Relaxed structures from a DFT study of Sc on W's site in free-standing monolayer 2H-WS2

They can include metastable forms and reference structures, such as a clean host or a free molecule. Learned potentials proposed many of the starting structures, and made any amorphous part.

A slab (S72ScW35, net moment 1 μB), relaxed in HSE06:
108
Lattice="18.9535 0 0 -9.4768 16.4142 0 0 0 19" pbc="T T F"
S 6.323 1.825 7.941
S 9.476 1.826 7.94
S 12.63 1.825 7.939
S 0.001 1.962 7.937
S -1.592 4.625 7.931
S 1.592 4.625 7.932
S 4.744 4.56 7.943
S 7.899 4.56 7.942
S 11.054 4.56 7.941
S 14.21 4.561 7.942
S -3.164 7.311 7.938
S 0 7.321 7.938
S 3.164 7.311 7.938
S 6.32 7.293 7.94
S 9.477 7.292 7.941
S 12.633 7.294 7.94
S -4.727 10.019 7.937
S -1.576 10.033 7.937
S 1.576 10.033 7.937
S 4.727 10.019 7.937
S 7.896 10.024 7.942
S 11.057 10.024 7.942
S -6.272 12.725 7.938
S 6.273 12.725 7.937
S -3.137 12.753 7.937
S 0 12.761 7.937
S 3.137 12.753 7.936
S -7.78 15.438 7.941
S 7.783 15.438 7.939
S -4.675 15.48 7.933
S -1.564 15.497 7.938
S 1.564 15.497 7.937
S 4.676 15.48 7.931
S 3.145 1.82 7.964
S 15.809 1.821 7.962
S 9.477 12.772 7.956
Sc 0 0.009 9.5
W 6.347 -0.002 9.5
W 9.477 0 9.499
W 4.742 2.734 9.501
W 7.9 2.736 9.5
W 11.054 2.737 9.499
W 14.212 2.734 9.499
W -1.59 2.837 9.5
W 1.589 2.836 9.501
W -3.171 5.497 9.5
W 0 5.509 9.5
W 3.171 5.497 9.5
W 6.32 5.473 9.5
W 9.477 5.471 9.5
W 12.633 5.473 9.499
W -4.74 8.206 9.5
W -1.581 8.22 9.5
W 1.581 8.219 9.5
W 4.74 8.207 9.5
W 7.898 8.203 9.5
W 11.056 8.203 9.5
W -6.301 10.917 9.5
W -3.149 10.935 9.5
W 0 10.942 9.5
W 3.149 10.936 9.5
W 6.301 10.917 9.499
W 9.477 10.94 9.5
W -7.833 13.629 9.5
W 7.834 13.63 9.499
W -4.702 13.659 9.5
W -1.568 13.672 9.5
W 1.568 13.672 9.499
W 4.703 13.659 9.499
W -6.237 16.365 9.501
W 3.13 16.413 9.498
W 6.239 16.365 9.498
S 3.145 1.82 11.038
S 15.809 1.82 11.036
S 9.476 12.772 11.043
S 6.324 1.825 11.06
S 9.477 1.826 11.059
S 12.63 1.825 11.058
S 0 1.962 11.063
S -1.592 4.625 11.069
S 1.592 4.626 11.069
S 4.744 4.561 11.058
S 7.899 4.56 11.058
S 11.055 4.56 11.058
S 14.21 4.56 11.056
S -3.164 7.311 11.062
S 0 7.321 11.062
S 3.164 7.311 11.062
S 6.321 7.294 11.06
S 9.477 7.292 11.058
S 12.633 7.293 11.059
S -4.727 10.019 11.062
S -1.575 10.033 11.062
S 1.576 10.033 11.062
S 4.727 10.02 11.062
S 7.896 10.024 11.058
S 11.057 10.024 11.058
S -6.272 12.725 11.063
S 6.273 12.725 11.061
S -3.136 12.753 11.063
S 0 12.761 11.062
S 3.137 12.753 11.062
S -7.781 15.438 11.06
S 7.782 15.439 11.059
S -4.675 15.48 11.068
S -1.563 15.497 11.061
S 1.564 15.497 11.061
S 4.676 15.48 11.066

A slab (S72ScW35, charge -1), relaxed in r2SCAN+rVV10:
108
Lattice="19.0199 0 0 -9.5099 16.4717 0 0 0 19" pbc="T T F"
S 6.345 1.832 7.939
S 9.512 1.832 7.937
S 12.679 1.832 7.939
S 0.002 1.964 7.945
S -1.596 4.637 7.935
S 1.6 4.636 7.936
S 4.759 4.578 7.939
S 7.928 4.576 7.937
S 11.095 4.576 7.937
S 14.264 4.578 7.938
S -3.171 7.338 7.933
S 0.002 7.348 7.932
S 3.175 7.338 7.933
S 6.343 7.32 7.938
S 9.512 7.32 7.938
S 12.68 7.32 7.937
S -4.74 10.056 7.933
S -1.579 10.069 7.933
S 1.582 10.069 7.933
S 4.744 10.056 7.933
S 7.926 10.063 7.939
S 11.097 10.063 7.939
S -6.292 12.77 7.936
S -3.145 12.798 7.932
S 0.002 12.806 7.933
S 3.149 12.798 7.932
S 6.296 12.77 7.936
S -7.808 15.49 7.945
S -4.694 15.538 7.936
S 4.697 15.538 7.936
S 7.811 15.49 7.945
S -1.568 15.551 7.933
S 1.571 15.551 7.933
S 3.163 1.825 7.953
S 15.862 1.825 7.954
S 9.512 12.823 7.953
Sc 0.002 0 9.501
W 9.511 -0.001 9.5
W 4.754 2.744 9.5
W 7.928 2.747 9.5
W 11.095 2.747 9.5
W 14.27 2.744 9.5
W -1.588 2.822 9.501
W 1.592 2.821 9.501
W -3.181 5.521 9.5
W 0.002 5.535 9.5
W 3.184 5.521 9.5
W 6.344 5.491 9.5
W 9.512 5.491 9.5
W 12.68 5.491 9.5
W -4.752 8.237 9.5
W -1.583 8.249 9.5
W 1.587 8.249 9.5
W 4.755 8.237 9.5
W 7.927 8.234 9.5
W 11.096 8.234 9.5
W -6.319 10.956 9.5
W -3.157 10.975 9.5
W 0.002 10.982 9.5
W 3.16 10.975 9.5
W 6.322 10.956 9.501
W 9.512 10.984 9.501
W -7.86 13.684 9.501
W -4.715 13.705 9.5
W -1.572 13.721 9.5
W 1.575 13.72 9.5
W 4.719 13.705 9.501
W 7.864 13.684 9.501
W -6.27 16.439 9.501
W 6.273 16.438 9.501
W -3.137 16.468 9.5
W 3.14 16.468 9.5
S 3.163 1.825 11.048
S 15.862 1.825 11.047
S 9.512 12.822 11.048
S 6.345 1.832 11.061
S 9.512 1.832 11.062
S 12.678 1.832 11.062
S 0.002 1.965 11.057
S -1.596 4.638 11.065
S 1.6 4.637 11.065
S 4.759 4.578 11.062
S 7.928 4.576 11.062
S 11.096 4.576 11.062
S 14.264 4.578 11.061
S -3.171 7.338 11.067
S 0.002 7.349 11.068
S 3.174 7.338 11.067
S 6.343 7.32 11.063
S 9.512 7.32 11.062
S 12.68 7.32 11.062
S -4.74 10.055 11.067
S -1.579 10.069 11.067
S 1.582 10.069 11.067
S 4.743 10.055 11.067
S 7.926 10.063 11.062
S 11.097 10.063 11.062
S -6.292 12.77 11.065
S -3.145 12.798 11.068
S 0.002 12.806 11.067
S 3.148 12.798 11.068
S 6.295 12.77 11.065
S -7.807 15.49 11.057
S -4.694 15.538 11.065
S 4.697 15.538 11.065
S 7.81 15.49 11.057
S -1.567 15.551 11.067
S 1.57 15.551 11.067

A slab (S72ScW35, charge -1, net moment 2 μB), relaxed in r2SCAN+rVV10:
108
Lattice="19.0199 0 0 -9.5099 16.4717 0 0 0 19" pbc="T T F"
S 3.178 1.834 7.941
S 6.348 1.832 7.94
S 9.512 1.832 7.938
S 12.68 1.832 7.939
S -0.006 1.942 7.923
S -1.592 4.63 7.93
S 1.598 4.611 7.939
S 4.761 4.581 7.939
S 7.929 4.577 7.938
S 11.096 4.576 7.939
S 14.265 4.578 7.937
S -3.17 7.335 7.935
S 0.003 7.34 7.933
S 3.172 7.331 7.934
S 6.343 7.321 7.938
S 9.512 7.321 7.939
S 12.681 7.321 7.938
S -4.742 10.058 7.936
S -1.579 10.069 7.934
S 1.581 10.067 7.934
S 4.744 10.055 7.935
S 7.927 10.065 7.939
S 11.097 10.065 7.938
S -6.294 12.776 7.929
S -3.151 12.803 7.934
S -0.001 12.807 7.934
S 3.149 12.799 7.935
S 6.293 12.773 7.926
S -7.83 15.493 7.923
S -4.717 15.549 7.939
S 4.7 15.536 7.927
S 7.82 15.494 7.926
S -1.574 15.553 7.934
S 1.57 15.552 7.935
S 15.864 1.82 7.958
S 9.509 12.83 7.961
Sc 0.009 0.003 9.5
W 3.219 0.002 9.5
W 9.509 -0.001 9.501
W 4.76 2.748 9.501
W 7.93 2.748 9.501
W 11.095 2.745 9.5
W 14.269 2.748 9.5
W -1.572 2.824 9.5
W 1.609 2.784 9.5
W -3.178 5.513 9.5
W 0 5.523 9.5
W 3.179 5.514 9.501
W 6.345 5.493 9.501
W 9.512 5.492 9.501
W 12.682 5.492 9.5
W -4.752 8.237 9.5
W -1.582 8.247 9.5
W 1.587 8.245 9.501
W 4.754 8.234 9.501
W 7.925 8.236 9.501
W 11.098 8.236 9.501
W -6.324 10.963 9.5
W -3.158 10.977 9.5
W 0.001 10.981 9.5
W 3.16 10.973 9.5
W 6.323 10.962 9.5
W 9.514 10.983 9.5
W -7.845 13.696 9.5
W -4.726 13.71 9.5
W -1.576 13.723 9.501
W 1.574 13.721 9.5
W 4.725 13.709 9.5
W 7.845 13.676 9.5
W 6.258 16.432 9.5
W -3.145 16.467 9.501
W 3.146 16.466 9.5
S 15.864 1.82 11.041
S 9.509 12.831 11.04
S 3.178 1.834 11.06
S 6.348 1.831 11.062
S 9.512 1.832 11.064
S 12.681 1.832 11.061
S -0.007 1.941 11.077
S -1.592 4.63 11.07
S 1.597 4.611 11.062
S 4.76 4.581 11.062
S 7.929 4.577 11.064
S 11.097 4.576 11.062
S 14.265 4.578 11.063
S -3.17 7.334 11.065
S 0.003 7.34 11.067
S 3.172 7.332 11.068
S 6.343 7.321 11.064
S 9.512 7.321 11.062
S 12.681 7.321 11.063
S -4.742 10.058 11.065
S -1.579 10.068 11.067
S 1.581 10.067 11.067
S 4.744 10.055 11.066
S 7.927 10.065 11.062
S 11.097 10.065 11.063
S -6.294 12.776 11.071
S -3.151 12.803 11.067
S -0.001 12.807 11.067
S 3.15 12.799 11.066
S 6.293 12.773 11.074
S -7.83 15.493 11.077
S -4.717 15.549 11.062
S 4.7 15.536 11.073
S 7.82 15.495 11.073
S -1.574 15.552 11.068
S 1.571 15.552 11.066

A slab (S72ScW35, charge -1, net moment 2 μB), relaxed in HSE06:
108
Lattice="18.9535 0 0 -9.4768 16.4142 0 0 0 19" pbc="T T F"
S 3.169 1.829 7.943
S 6.327 1.825 7.943
S 9.479 1.825 7.942
S 12.635 1.825 7.946
S -0.009 1.939 7.926
S -1.587 4.617 7.934
S 1.591 4.593 7.943
S 4.744 4.566 7.942
S 7.901 4.561 7.941
S 11.057 4.56 7.944
S 14.214 4.561 7.943
S -3.16 7.309 7.941
S 0.002 7.314 7.939
S 3.16 7.305 7.938
S 6.32 7.295 7.942
S 9.478 7.296 7.943
S 12.636 7.295 7.942
S -4.727 10.023 7.941
S -1.575 10.033 7.939
S 1.574 10.031 7.939
S 4.726 10.019 7.94
S 7.898 10.03 7.944
S 11.058 10.029 7.942
S -6.271 12.73 7.933
S 6.267 12.727 7.931
S -3.142 12.759 7.939
S -0.002 12.762 7.939
S 3.136 12.754 7.94
S -7.802 15.435 7.925
S 7.788 15.439 7.935
S -4.703 15.495 7.942
S -1.57 15.498 7.938
S 1.564 15.497 7.941
S 4.68 15.479 7.934
S 15.809 1.813 7.968
S 9.475 12.786 7.968
Sc 0.014 0.007 9.501
W 3.207 0.008 9.499
W 9.474 -0.001 9.501
W 4.745 2.739 9.498
W 7.902 2.739 9.499
W 11.056 2.736 9.501
W 14.217 2.738 9.503
W -1.568 2.821 9.501
W 1.61 2.772 9.5
W -3.168 5.494 9.501
W 0 5.503 9.501
W 3.167 5.494 9.5
W 6.323 5.474 9.499
W 9.478 5.472 9.5
W 12.636 5.473 9.501
W -4.736 8.208 9.501
W -1.577 8.218 9.501
W 1.581 8.215 9.501
W 4.736 8.204 9.5
W 7.897 8.207 9.5
W 11.058 8.207 9.5
W -6.303 10.924 9.501
W -3.148 10.939 9.501
W -0.001 10.942 9.501
W 3.147 10.934 9.501
W 6.3 10.923 9.501
W 9.48 10.943 9.501
W -7.814 13.645 9.5
W 7.813 13.625 9.502
W -4.711 13.662 9.501
W -1.571 13.675 9.501
W 1.566 13.673 9.501
W 4.706 13.659 9.503
W -3.135 16.409 9.499
W 3.133 16.408 9.503
W 6.231 16.371 9.504
S 15.81 1.815 11.037
S 9.476 12.785 11.034
S 3.17 1.829 11.055
S 6.326 1.825 11.056
S 9.477 1.825 11.059
S 12.634 1.825 11.059
S -0.008 1.939 11.075
S -1.587 4.617 11.068
S 1.592 4.592 11.057
S 4.744 4.565 11.056
S 7.901 4.561 11.058
S 11.057 4.56 11.058
S 14.214 4.563 11.06
S -3.16 7.31 11.061
S 0.003 7.314 11.063
S 3.16 7.304 11.062
S 6.32 7.295 11.058
S 9.478 7.295 11.057
S 12.636 7.295 11.059
S -4.726 10.023 11.061
S -1.575 10.033 11.063
S 1.574 10.03 11.062
S 4.726 10.018 11.061
S 7.898 10.029 11.057
S 11.058 10.029 11.059
S -6.271 12.73 11.068
S 6.268 12.726 11.072
S -3.141 12.759 11.063
S -0.003 12.762 11.062
S 3.135 12.753 11.063
S -7.8 15.437 11.075
S 7.79 15.438 11.071
S -4.704 15.497 11.057
S -1.571 15.498 11.062
S 1.562 15.497 11.062
S 4.68 15.479 11.073

A slab (S72ScW35, charge -1), relaxed in HSE06:
108
Lattice="18.9535 0 0 -9.4768 16.4142 0 0 0 19" pbc="T T F"
S 6.324 1.825 7.944
S 9.477 1.825 7.942
S 12.633 1.825 7.943
S -0.003 1.958 7.941
S -1.591 4.621 7.938
S 1.593 4.611 7.941
S 4.743 4.563 7.944
S 7.9 4.561 7.942
S 11.056 4.56 7.942
S 14.213 4.562 7.943
S -3.161 7.311 7.938
S 0.001 7.32 7.937
S 3.161 7.31 7.937
S 6.32 7.295 7.942
S 9.477 7.294 7.942
S 12.635 7.294 7.942
S -4.725 10.02 7.938
S -1.575 10.033 7.938
S 1.574 10.032 7.938
S 4.725 10.019 7.938
S 7.897 10.028 7.943
S 11.057 10.027 7.943
S -6.27 12.725 7.938
S 6.269 12.724 7.937
S -3.137 12.755 7.937
S -0.001 12.761 7.938
S 3.135 12.752 7.937
S -7.782 15.432 7.941
S 7.779 15.434 7.946
S -4.686 15.488 7.941
S -1.566 15.497 7.937
S 1.562 15.496 7.938
S 4.677 15.481 7.937
S 3.158 1.823 7.952
S 15.807 1.818 7.96
S 9.478 12.78 7.961
Sc 0.009 0.005 9.5
W 4.74 2.737 9.5
W 7.901 2.738 9.5
W 11.055 2.737 9.5
W 14.217 2.735 9.5
W -1.58 2.817 9.5
W 1.596 2.799 9.5
W -3.17 5.499 9.5
W 0.001 5.512 9.5
W 3.17 5.499 9.5
W 6.322 5.473 9.5
W 9.477 5.472 9.5
W 12.634 5.472 9.5
W -4.737 8.208 9.5
W -1.579 8.219 9.5
W 1.58 8.219 9.5
W 4.736 8.207 9.5
W 7.898 8.206 9.5
W 11.057 8.205 9.5
W -6.299 10.918 9.5
W -3.148 10.937 9.5
W 0 10.942 9.5
W 3.147 10.935 9.5
W 6.298 10.918 9.5
W 9.478 10.944 9.5
W -7.826 13.637 9.5
W 7.826 13.632 9.5
W -4.703 13.658 9.5
W -1.569 13.673 9.5
W 1.567 13.672 9.5
W 4.7 13.656 9.5
W -6.255 16.396 9.5
W -3.129 16.409 9.5
W -0.001 16.412 9.5
W 3.128 16.409 9.5
W 6.242 16.376 9.5
S 3.158 1.823 11.048
S 15.807 1.818 11.04
S 9.478 12.78 11.04
S 6.324 1.825 11.057
S 9.478 1.825 11.058
S 12.633 1.825 11.057
S -0.003 1.958 11.059
S -1.591 4.621 11.062
S 1.593 4.611 11.059
S 4.743 4.564 11.057
S 7.9 4.561 11.059
S 11.056 4.56 11.058
S 14.213 4.561 11.057
S -3.161 7.311 11.062
S 0.001 7.32 11.063
S 3.161 7.31 11.063
S 6.32 7.295 11.058
S 9.477 7.294 11.058
S 12.635 7.294 11.058
S -4.725 10.02 11.062
S -1.575 10.033 11.062
S 1.574 10.032 11.062
S 4.725 10.019 11.062
S 7.897 10.028 11.057
S 11.057 10.027 11.057
S -6.27 12.725 11.062
S 6.269 12.724 11.063
S -3.137 12.755 11.063
S -0.001 12.761 11.062
S 3.135 12.752 11.063
S -7.782 15.432 11.06
S 7.779 15.434 11.054
S -4.686 15.488 11.059
S -1.565 15.497 11.063
S 1.563 15.496 11.062
S 4.677 15.481 11.063

A slab (S72ScW35, charge -2, net moment 1 μB), relaxed in r2SCAN+rVV10:
108
Lattice="19.0199 0 0 -9.5099 16.4717 0 0 0 19" pbc="T T F"
S 6.344 1.829 7.939
S 9.512 1.83 7.938
S 12.68 1.829 7.939
S 0.001 1.945 7.926
S -1.592 4.623 7.934
S 1.595 4.622 7.934
S 4.757 4.578 7.939
S 7.927 4.575 7.939
S 11.096 4.575 7.939
S 14.266 4.577 7.939
S -3.169 7.335 7.934
S 0.002 7.342 7.933
S 3.172 7.335 7.934
S 6.341 7.321 7.938
S 9.512 7.321 7.939
S 12.682 7.321 7.938
S -4.742 10.059 7.934
S -1.579 10.069 7.934
S 1.582 10.069 7.934
S 4.745 10.059 7.934
S 7.925 10.065 7.939
S 11.098 10.064 7.939
S -6.303 12.781 7.934
S -3.15 12.801 7.933
S 0.002 12.806 7.934
S 3.153 12.801 7.933
S 6.306 12.78 7.934
S -7.824 15.499 7.926
S -4.709 15.541 7.934
S -1.571 15.55 7.934
S 1.574 15.55 7.934
S 4.711 15.541 7.934
S 7.827 15.499 7.927
S 3.164 1.826 7.951
S 15.86 1.825 7.952
S 9.512 12.819 7.951
Sc 0.002 0 9.501
W 4.755 2.744 9.5
W 7.928 2.745 9.5
W 11.096 2.745 9.5
W 14.269 2.744 9.5
W -1.59 2.808 9.5
W 1.594 2.807 9.5
W -3.174 5.516 9.5
W 0.002 5.525 9.5
W 3.177 5.516 9.5
W 6.342 5.492 9.5
W 9.511 5.491 9.5
W 12.682 5.491 9.5
W -4.75 8.238 9.5
W -1.582 8.248 9.5
W 1.586 8.248 9.5
W 4.753 8.238 9.5
W 7.926 8.235 9.5
W 11.098 8.235 9.5
W -6.319 10.964 9.5
W -3.158 10.976 9.5
W 0.002 10.981 9.5
W 3.161 10.976 9.5
W 6.322 10.964 9.5
W 9.512 10.983 9.5
W -7.874 13.689 9.5
W -4.723 13.709 9.5
W -1.574 13.72 9.5
W 1.577 13.72 9.5
W 4.726 13.709 9.5
W 7.877 13.689 9.5
W -6.281 16.447 9.5
W 6.284 16.446 9.5
W -3.144 16.463 9.5
W 0.001 16.468 9.5
W 3.147 16.464 9.5
S 3.164 1.826 11.049
S 15.86 1.825 11.048
S 9.512 12.819 11.049
S 6.344 1.829 11.06
S 9.512 1.83 11.062
S 12.68 1.829 11.061
S 0.001 1.946 11.074
S -1.592 4.623 11.066
S 1.596 4.622 11.066
S 4.757 4.578 11.06
S 7.927 4.575 11.061
S 11.096 4.575 11.061
S 14.266 4.577 11.061
S -3.169 7.335 11.066
S 0.002 7.342 11.067
S 3.172 7.335 11.066
S 6.341 7.321 11.061
S 9.512 7.321 11.061
S 12.682 7.321 11.062
S -4.742 10.059 11.066
S -1.579 10.069 11.066
S 1.582 10.069 11.066
S 4.745 10.059 11.066
S 7.925 10.065 11.06
S 11.098 10.065 11.06
S -6.303 12.781 11.065
S -3.15 12.801 11.066
S 0.002 12.806 11.066
S 3.153 12.8 11.067
S 6.306 12.78 11.066
S -7.824 15.499 11.074
S -4.709 15.541 11.066
S -1.571 15.55 11.066
S 1.574 15.55 11.066
S 4.711 15.54 11.066
S 7.826 15.499 11.074

A slab (S72ScW35, charge -2, net moment 1 μB), relaxed in HSE06:
108
Lattice="18.9535 0 0 -9.4768 16.4142 0 0 0 19" pbc="T T F"
S 6.321 1.823 7.944
S 9.477 1.824 7.943
S 12.634 1.823 7.944
S 0 1.943 7.931
S -1.588 4.607 7.938
S 1.589 4.606 7.939
S 4.739 4.562 7.944
S 7.898 4.56 7.943
S 11.056 4.56 7.943
S 14.215 4.562 7.944
S -3.16 7.309 7.939
S 0 7.316 7.938
S 3.159 7.309 7.939
S 6.318 7.295 7.943
S 9.477 7.295 7.943
S 12.636 7.295 7.943
S -4.727 10.024 7.939
S -1.575 10.033 7.939
S 1.575 10.033 7.939
S 4.727 10.023 7.939
S 7.895 10.029 7.944
S 11.058 10.029 7.944
S -6.283 12.736 7.939
S 6.282 12.735 7.938
S -3.142 12.756 7.938
S 0 12.762 7.938
S 3.141 12.756 7.938
S -7.794 15.443 7.929
S 7.794 15.443 7.93
S -4.694 15.487 7.939
S -1.567 15.496 7.939
S 1.567 15.496 7.939
S 4.692 15.486 7.938
S 3.153 1.82 7.956
S 15.803 1.819 7.957
S 9.477 12.773 7.956
Sc 0.003 -0.002 9.5
W 4.738 2.736 9.5
W 7.899 2.736 9.5
W 11.055 2.735 9.5
W 14.217 2.735 9.5
W -1.587 2.8 9.5
W 1.589 2.797 9.5
W -3.165 5.497 9.5
W 0 5.506 9.5
W 3.165 5.497 9.5
W 6.319 5.472 9.5
W 9.477 5.471 9.5
W 12.635 5.472 9.5
W -4.735 8.209 9.5
W -1.579 8.219 9.5
W 1.579 8.219 9.5
W 4.735 8.209 9.5
W 7.897 8.206 9.5
W 11.057 8.206 9.5
W -6.299 10.925 9.5
W -3.149 10.938 9.5
W 0 10.943 9.5
W 3.149 10.938 9.5
W 6.299 10.925 9.5
W 9.476 10.943 9.5
W -7.849 13.638 9.5
W 7.849 13.639 9.5
W -4.709 13.661 9.5
W -1.57 13.672 9.5
W 1.57 13.672 9.5
W 4.708 13.661 9.5
W -6.259 16.393 9.5
W -3.134 16.406 9.5
W 0 16.41 9.5
W 3.134 16.407 9.5
W 6.259 16.388 9.499
S 3.153 1.82 11.044
S 15.803 1.819 11.043
S 9.477 12.773 11.044
S 6.321 1.823 11.056
S 9.477 1.823 11.057
S 12.634 1.823 11.056
S 0 1.943 11.069
S -1.589 4.607 11.062
S 1.589 4.605 11.061
S 4.739 4.562 11.056
S 7.898 4.56 11.057
S 11.056 4.559 11.057
S 14.215 4.561 11.056
S -3.16 7.309 11.061
S 0 7.316 11.062
S 3.159 7.309 11.061
S 6.318 7.295 11.057
S 9.477 7.295 11.057
S 12.636 7.295 11.057
S -4.727 10.024 11.061
S -1.575 10.033 11.062
S 1.575 10.033 11.061
S 4.727 10.024 11.061
S 7.895 10.029 11.056
S 11.058 10.029 11.056
S -6.283 12.736 11.061
S 6.283 12.736 11.061
S -3.141 12.756 11.062
S 0 12.762 11.061
S 3.141 12.756 11.062
S -7.795 15.443 11.071
S 7.794 15.443 11.069
S -4.694 15.487 11.061
S -1.567 15.496 11.061
S 1.567 15.496 11.061
S 4.693 15.486 11.061

A slab (S72ScW35, charge +1, net moment 2 μB), relaxed in rev-vdW-DF2:
108
Lattice="19.0394 0 0 -9.5197 16.4886 0 0 0 19" pbc="T T F"
S 3.163 1.826 7.941
S 6.353 1.836 7.924
S 9.52 1.835 7.92
S 12.687 1.836 7.924
S 15.877 1.826 7.942
S 0 1.963 7.933
S -1.602 4.647 7.918
S 1.601 4.647 7.918
S 4.766 4.584 7.923
S 7.935 4.581 7.923
S 11.104 4.581 7.923
S 14.273 4.583 7.924
S -3.178 7.346 7.919
S 3.178 7.346 7.919
S 6.349 7.327 7.92
S 9.52 7.326 7.923
S 12.69 7.327 7.92
S 0 7.356 7.918
S -4.747 10.064 7.919
S -1.582 10.079 7.918
S 1.582 10.079 7.918
S 4.747 10.064 7.919
S 7.933 10.069 7.924
S 11.106 10.069 7.924
S -6.296 12.779 7.918
S -3.15 12.811 7.918
S 0 12.819 7.918
S 3.15 12.811 7.918
S 6.296 12.779 7.918
S 9.52 12.836 7.941
S -7.82 15.507 7.932
S 7.82 15.507 7.933
S -4.695 15.552 7.918
S -1.569 15.568 7.919
S 1.569 15.568 7.92
S 4.694 15.552 7.918
Sc 0.001 -0.001 9.501
W 6.378 0.001 9.5
W 9.52 0.003 9.5
W 12.661 0.001 9.5
W 4.759 2.747 9.5
W 7.938 2.75 9.5
W 11.102 2.75 9.5
W 14.281 2.747 9.5
W -1.591 2.838 9.5
W 1.592 2.837 9.5
W -3.19 5.523 9.5
W 0 5.537 9.5
W 3.19 5.523 9.5
W 6.35 5.499 9.5
W 9.52 5.496 9.5
W 12.69 5.499 9.5
W 4.762 8.243 9.5
W 7.932 8.24 9.5
W 11.107 8.24 9.5
W 14.277 8.243 9.5
W -1.588 8.258 9.5
W 1.588 8.258 9.5
W -6.331 10.964 9.5
W -3.162 10.985 9.5
W 0 10.992 9.5
W 3.162 10.985 9.5
W 6.331 10.964 9.5
W 9.52 10.994 9.5
W -7.859 13.691 9.5
W -4.725 13.72 9.5
W -1.574 13.735 9.5
W 1.574 13.735 9.5
W 4.724 13.72 9.5
W 7.859 13.691 9.5
W -6.266 16.449 9.5
W 6.266 16.448 9.5
S 3.164 1.826 11.059
S 6.353 1.836 11.076
S 9.52 1.835 11.079
S 12.687 1.836 11.076
S 15.877 1.826 11.059
S 0 1.964 11.068
S -1.601 4.647 11.082
S 1.602 4.647 11.082
S 4.766 4.584 11.076
S 7.935 4.582 11.076
S 11.104 4.582 11.076
S 14.273 4.583 11.076
S -3.178 7.346 11.08
S 3.178 7.346 11.08
S 6.349 7.327 11.079
S 9.52 7.326 11.076
S 12.69 7.327 11.079
S 0 7.356 11.081
S -4.747 10.064 11.08
S -1.582 10.079 11.081
S 1.582 10.079 11.081
S 4.747 10.064 11.08
S 7.933 10.069 11.076
S 11.106 10.069 11.076
S -6.296 12.778 11.082
S -3.15 12.811 11.081
S 0 12.819 11.081
S 3.149 12.811 11.082
S 6.296 12.778 11.082
S 9.52 12.836 11.059
S -7.819 15.507 11.069
S 7.819 15.507 11.068
S -4.695 15.552 11.082
S -1.57 15.568 11.08
S 1.569 15.568 11.08
S 4.694 15.552 11.082

A slab (S72ScW35, net moment 1 μB), relaxed in rev-vdW-DF2:
108
Lattice="19.0394 0 0 -9.5197 16.4886 0 0 0 19" pbc="T T F"
S 3.162 1.819 7.943
S 6.351 1.836 7.926
S 9.521 1.835 7.925
S 12.686 1.834 7.928
S 15.863 1.834 7.933
S 0.005 1.958 7.931
S -1.602 4.632 7.927
S 1.599 4.646 7.917
S 4.765 4.584 7.923
S 7.935 4.581 7.925
S 11.104 4.582 7.925
S 14.274 4.585 7.927
S -3.176 7.344 7.92
S 3.176 7.345 7.921
S 6.348 7.328 7.924
S 9.52 7.327 7.926
S 12.691 7.326 7.925
S 0 7.354 7.919
S -4.746 10.063 7.922
S -1.581 10.077 7.921
S 1.582 10.08 7.921
S 4.748 10.066 7.922
S 7.932 10.071 7.925
S 11.105 10.071 7.928
S -6.292 12.776 7.917
S -3.148 12.81 7.921
S 0.003 12.82 7.922
S 3.151 12.812 7.92
S 6.296 12.781 7.921
S 9.524 12.84 7.945
S -7.814 15.503 7.933
S -4.691 15.549 7.915
S 7.827 15.505 7.933
S -1.567 15.567 7.921
S 1.573 15.567 7.921
S 4.708 15.559 7.93
Sc 0.002 -0.001 9.499
W 9.522 0 9.502
W 4.756 2.75 9.499
W 7.936 2.749 9.501
W 14.277 2.75 9.502
W -1.603 2.805 9.5
W 1.581 2.835 9.498
W 11.103 2.751 9.502
W -3.187 5.525 9.501
W 0.002 5.537 9.5
W 3.188 5.521 9.499
W 6.348 5.498 9.5
W 9.519 5.497 9.502
W 12.689 5.497 9.502
W -4.759 8.243 9.502
W 4.759 8.245 9.501
W 7.933 8.242 9.502
W 11.107 8.241 9.502
W -1.587 8.254 9.501
W 1.586 8.257 9.5
W -6.327 10.966 9.502
W -3.161 10.983 9.502
W 0 10.992 9.502
W 3.162 10.986 9.502
W 6.332 10.967 9.502
W 9.516 10.995 9.502
W -7.852 13.684 9.5
W -4.724 13.72 9.501
W -1.573 13.735 9.502
W 1.578 13.736 9.502
W 4.725 13.718 9.503
W 7.856 13.703 9.501
W -6.257 16.445 9.499
W -3.14 16.486 9.5
W 3.141 16.487 9.503
W 6.29 16.474 9.502
S 3.162 1.82 11.054
S 6.349 1.836 11.074
S 9.52 1.835 11.079
S 12.686 1.834 11.078
S 15.864 1.834 11.07
S 0.006 1.957 11.067
S -1.6 4.632 11.073
S 1.6 4.645 11.08
S 4.764 4.583 11.076
S 7.934 4.581 11.076
S 11.103 4.582 11.079
S 14.275 4.586 11.077
S -3.176 7.344 11.083
S 3.176 7.343 11.079
S 6.347 7.327 11.077
S 9.52 7.327 11.077
S 12.691 7.326 11.079
S 0 7.353 11.082
S -4.746 10.063 11.082
S -1.581 10.077 11.081
S 1.582 10.079 11.082
S 4.748 10.065 11.08
S 7.932 10.071 11.078
S 11.105 10.072 11.075
S -6.293 12.777 11.085
S -3.149 12.811 11.081
S 0.002 12.819 11.082
S 3.151 12.812 11.084
S 6.297 12.781 11.083
S 9.525 12.84 11.057
S -7.814 15.505 11.066
S -4.691 15.55 11.084
S 7.828 15.506 11.069
S -1.568 15.567 11.081
S 1.572 15.567 11.084
S 4.708 15.559 11.076
